Relaxed structures: Fd-3m C(110) on I41/a SrWO4(112)

6 cells of C(110) on 1 of SrWO4(112), with [001] along [11-1]; the film is strained by +1.3% and −1.0% in the plane and +0.2% along its normal. The learned potential PET-MAD placed the film on the substrate, for up to three pairs of terminations. DFT then relaxed up to 6 Å on each side of the interface, with the rest of the substrate held and the rest of the film rigid, and the same atoms of each slab alone.

The interface (C132H12O48Sr12W12), relaxed in r2SCAN+rVV10:
216
Lattice="7.0481 0 0 0 7.6455 0 0 0 48" pbc="T T F"
O 0.412 5.952 7.019
O 4.269 6.237 7.894
O 2.086 0.454 8.106
O 4.717 1.527 8.331
W 3.707 0.066 8.691
W 0.207 5.671 8.699
Sr 0.127 1.768 8.814
Sr 3.834 3.918 8.772
O 6.275 4.153 8.844
O 1.817 5.256 9.393
O 6.576 7.141 9.52
O 2.302 2.357 10.17
O 3.682 7.384 10.467
O 6.411 2.35 11.111
O 4.212 4.211 11.237
O 6.829 5.242 11.685
W 2.287 1.934 11.906
W 5.805 3.809 11.938
Sr 2.279 5.761 11.895
Sr 5.789 7.618 11.918
O 1.265 0.487 12.128
O 3.897 1.601 12.603
O 1.638 3.361 12.761
O 4.396 6.084 13.389
O 5.758 3.473 13.685
O 1.468 6.196 14.312
O 6.26 0.35 14.461
O 1.848 1.449 14.9
W 0.828 0 15.142
Sr 4.352 1.911 15.142
Sr 0.828 3.823 15.142
W 4.352 5.734 15.142
O 3.332 4.285 15.384
O 5.968 5.384 15.824
O 3.711 7.183 15.973
O 6.47 2.261 16.601
O 0.783 7.295 16.896
O 3.542 2.373 17.524
O 1.285 4.173 17.673
O 3.922 5.272 18.112
Sr 2.901 0 18.354
W 6.425 1.911 18.354
W 2.901 3.823 18.354
Sr 6.425 5.734 18.354
O 5.405 0.462 18.596
O 0.994 1.561 19.036
O 5.785 3.361 19.184
O 1.495 6.084 19.812
O 2.857 3.473 20.108
O 5.639 6.221 20.784
O 3.364 0.289 20.895
O 5.989 1.442 21.335
Sr 1.458 1.894 21.525
Sr 4.967 3.843 21.524
W 4.973 0.003 21.625
W 1.456 5.745 21.57
O 0.438 4.293 21.803
O 3.058 5.376 22.269
O 0.834 7.185 22.428
O 3.597 2.202 22.877
O 4.957 7.302 23.387
O 0.716 2.404 23.881
O 5.477 4.373 24.002
O 1.016 5.239 24.457
W 3.704 1.869 24.633
W 7.03 3.821 24.662
Sr 0.175 0.111 24.868
Sr 3.457 5.66 24.858
O 2.718 0.409 25.022
O 5.441 1.85 25.082
O 2.969 3.274 25.392
O 6.906 3.813 26.496
C 0.774 1.341 27.649
C 0.721 3.889 27.622
C 0.786 6.451 27.642
C 1.513 5.197 27.672
C 4.282 6.438 27.741
C 1.451 0.067 27.794
C 4.968 0.072 27.793
C 4.294 1.354 27.764
C 1.462 2.574 27.761
C 4.973 2.625 27.839
C 4.299 3.897 27.796
C 4.975 5.16 27.806
C 6.014 0.071 28.829
C 6.837 1.347 28.831
C 6.028 2.623 28.847
C 3.262 3.894 28.846
C 2.43 5.163 28.847
C 6.027 5.17 28.838
C 6.846 6.446 28.825
C 2.463 0.07 28.853
C 3.28 1.345 28.852
C 2.44 2.618 28.852
C 6.865 3.897 28.882
C 3.276 6.438 28.851
C 1.558 0.07 30.138
C 5.085 0.066 30.129
C 0.682 1.342 30.124
C 4.209 1.342 30.13
C 1.555 2.613 30.143
C 5.083 2.618 30.138
C 0.688 3.892 30.137
C 4.205 3.893 30.13
C 1.559 5.168 30.136
C 5.087 5.167 30.134
C 0.689 6.442 30.124
C 4.206 6.437 30.124
C 2.445 0.07 31.388
C 5.969 0.07 31.388
C 3.326 1.344 31.388
C 6.85 1.344 31.388
C 2.445 2.618 31.388
C 5.969 2.618 31.388
C 3.326 3.893 31.388
C 6.85 3.893 31.388
C 2.445 5.167 31.388
C 5.969 5.167 31.388
C 3.326 6.441 31.388
C 6.85 6.441 31.388
C 1.564 0.07 32.648
C 5.088 0.07 32.648
C 0.683 1.344 32.648
C 4.207 1.344 32.648
C 1.564 2.618 32.648
C 5.088 2.618 32.648
C 0.683 3.893 32.648
C 4.207 3.893 32.648
C 1.564 5.167 32.648
C 5.088 5.167 32.648
C 0.683 6.441 32.648
C 4.207 6.441 32.648
C 2.445 0.07 33.909
C 5.969 0.07 33.909
C 3.326 1.344 33.909
C 6.85 1.344 33.909
C 2.445 2.618 33.909
C 5.969 2.618 33.909
C 3.326 3.893 33.909
C 6.85 3.893 33.909
C 2.445 5.167 33.909
C 5.969 5.167 33.909
C 3.326 6.441 33.909
C 6.85 6.441 33.909
C 1.564 0.07 35.17
C 5.088 0.07 35.17
C 0.683 1.344 35.17
C 4.207 1.344 35.17
C 1.564 2.618 35.17
C 5.088 2.618 35.17
C 0.683 3.893 35.17
C 4.207 3.893 35.17
C 1.564 5.167 35.17
C 5.088 5.167 35.17
C 0.683 6.441 35.17
C 4.207 6.441 35.17
C 2.445 0.07 36.431
C 5.969 0.07 36.431
C 3.326 1.344 36.431
C 6.85 1.344 36.431
C 2.445 2.618 36.431
C 5.969 2.618 36.431
C 3.326 3.893 36.431
C 6.85 3.893 36.431
C 2.445 5.167 36.431
C 5.969 5.167 36.431
C 3.326 6.441 36.431
C 6.85 6.441 36.431
C 1.564 0.069 37.685
C 5.088 0.069 37.685
C 0.683 1.343 37.685
C 4.207 1.343 37.685
C 1.564 2.617 37.685
C 5.088 2.617 37.685
C 0.683 3.892 37.685
C 4.207 3.892 37.685
C 1.564 5.166 37.685
C 5.088 5.166 37.685
C 0.683 6.44 37.685
C 4.207 6.44 37.685
C 2.448 0.069 38.942
C 5.972 0.069 38.942
C 3.324 1.343 38.943
C 6.848 1.343 38.943
C 2.448 2.617 38.942
C 5.972 2.617 38.942
C 3.324 3.891 38.943
C 6.848 3.891 38.943
C 2.448 5.166 38.942
C 5.972 5.166 38.942
C 3.324 6.44 38.943
C 6.848 6.44 38.943
C 1.547 0.069 40.175
C 5.071 0.069 40.175
C 0.702 1.343 40.174
C 4.226 1.343 40.174
C 1.547 2.617 40.175
C 5.071 2.617 40.175
C 0.702 3.892 40.174
C 4.226 3.892 40.174
C 1.547 5.165 40.175
C 5.071 5.165 40.175
C 0.702 6.44 40.174
C 4.226 6.44 40.174
H 2.152 0.065 41.082
H 5.676 0.065 41.082
H 0.097 1.346 41.083
H 3.621 1.346 41.083
H 2.152 2.614 41.082
H 5.676 2.614 41.082
H 0.097 3.895 41.083
H 3.621 3.895 41.083
H 2.152 5.162 41.082
H 5.676 5.162 41.082
H 0.097 6.443 41.083
H 3.621 6.443 41.083
